Relaxed crystal structures

Y2Ta2O7Cl2 (C2/m), relaxed in r2SCAN:
{"group": "C2/m", "cell": {"a": 15.22, "b": 3.874, "c": 6.809, "beta": 114.2}, "sites": [["Y", "4i", 0.3043, 0, 0.3394], ["Ta", "4i", 0.0351, 0, 0.302], ["O", "2a", 0, 0, 0], ["O", "4i", 0.083, 0, 0.6578], ["O", "4i", 0.1788, 0, 0.4388], ["O", "4i", 0.4496, 0, 0.6521], ["Cl", "4i", 0.3197, 0, 0.9349]]}

Li3MgTaO5 (P-1), relaxed in r2SCAN:
{"group": "P-1", "cell": {"a": 5.16, "b": 7.846, "c": 5.174, "alpha": 102.37, "beta": 100.75, "gamma": 107.89}, "sites": [["Ta", "2i", 0.2121, 0.2051, 0.1001], ["Mg", "2i", 0.3949, 0.3956, 0.6964], ["Li", "2i", 0.8072, 0.2982, 0.4152], ["Li", "2i", 0.6114, 0.1037, 0.7666], ["Li", "1c", 0, 0.5, 0], ["Li", "1b", 0, 0, 0.5], ["O", "2i", 0.8239, 0.0485, 0.1317], ["O", "2i", 0.5736, 0.3439, 0.0478], ["O", "2i", 0.2067, 0.4357, 0.3399], ["O", "2i", 0.3987, 0.1588, 0.4341], ["O", "2i", 0.0213, 0.2526, 0.769]]}

Na3CaTaO5 (P-1), relaxed in r2SCAN:
{"group": "P-1", "cell": {"a": 5.74, "b": 8.601, "c": 5.716, "alpha": 101.85, "beta": 101, "gamma": 109.82}, "sites": [["Ta", "2i", 0.1999, 0.1994, 0.0975], ["Ca", "2i", 0.3938, 0.3947, 0.6957], ["Na", "2i", 0.7986, 0.2848, 0.3928], ["Na", "2i", 0.5949, 0.0964, 0.7891], ["Na", "1c", 0, 0.5, 0], ["Na", "1b", 0, 0, 0.5], ["O", "2i", 0.8412, 0.039, 0.1167], ["O", "2i", 0.5365, 0.3256, 0.0514], ["O", "2i", 0.1961, 0.4099, 0.3147], ["O", "2i", 0.3772, 0.162, 0.4042], ["O", "2i", 0.0314, 0.2473, 0.798]]}

Li7AlTa2O10 (P-1), relaxed in r2SCAN:
{"group": "P-1", "cell": {"a": 4.98, "b": 7.745, "c": 5.143, "alpha": 100.37, "beta": 99.35, "gamma": 110.24}, "sites": [["Ta", "2i", 0.2344, 0.2105, 0.1072], ["Li", "2i", 0.3895, 0.3927, 0.6831], ["Li", "2i", 0.8181, 0.3106, 0.4377], ["Li", "2i", 0.5906, 0.0999, 0.7641], ["Al", "1c", 0, 0.5, 0], ["Li", "1b", 0, 0, 0.5], ["O", "2i", 0.819, 0.0333, 0.1424], ["O", "2i", 0.6094, 0.3495, 0.0467], ["O", "2i", 0.1842, 0.4382, 0.3098], ["O", "2i", 0.3951, 0.1582, 0.4325], ["O", "2i", 0.0122, 0.2765, 0.7908]]}

Li7AlTa2O10 (C2), relaxed in r2SCAN:
{"group": "C2", "cell": {"a": 5.055, "b": 14.803, "c": 5.069, "beta": 108.15}, "sites": [["Ta", "2a", 0, 0.995, 0], ["Ta", "2a", 0, 0.2062, 0], ["Al", "2a", 0, 0.401, 0], ["Li", "2a", 0, 0.6054, 0], ["Li", "2a", 0, 0.7931, 0], ["Li", "2b", 0, 0.108, 0.5], ["Li", "2b", 0, 0.3019, 0.5], ["Li", "2b", 0, 0.5006, 0.5], ["Li", "2b", 0, 0.6981, 0.5], ["Li", "2b", 0, 0.8898, 0.5], ["O", "4c", 0.2211, 0.0991, 0.2309], ["O", "4c", 0.2235, 0.303, 0.2257], ["O", "4c", 0.2467, 0.4882, 0.2262], ["O", "4c", 0.2598, 0.6991, 0.2345], ["O", "4c", 0.2606, 0.9063, 0.2257]]}

Li7AlTa2O10 (P-1), relaxed in r2SCAN:
{"group": "P-1", "cell": {"a": 5.13, "b": 7.82, "c": 5.038, "alpha": 102.63, "beta": 99.35, "gamma": 108.99}, "sites": [["Ta", "2i", 0.2238, 0.2227, 0.1122], ["Li", "2i", 0.3971, 0.3993, 0.7012], ["Li", "2i", 0.814, 0.3153, 0.4277], ["Li", "2i", 0.5954, 0.1041, 0.7813], ["Li", "1c", 0, 0.5, 0], ["Al", "1b", 0, 0, 0.5], ["O", "2i", 0.8271, 0.0421, 0.1676], ["O", "2i", 0.5838, 0.3395, 0.0593], ["O", "2i", 0.1938, 0.4402, 0.3304], ["O", "2i", 0.3577, 0.139, 0.435], ["O", "2i", 0.0052, 0.2278, 0.7503]]}
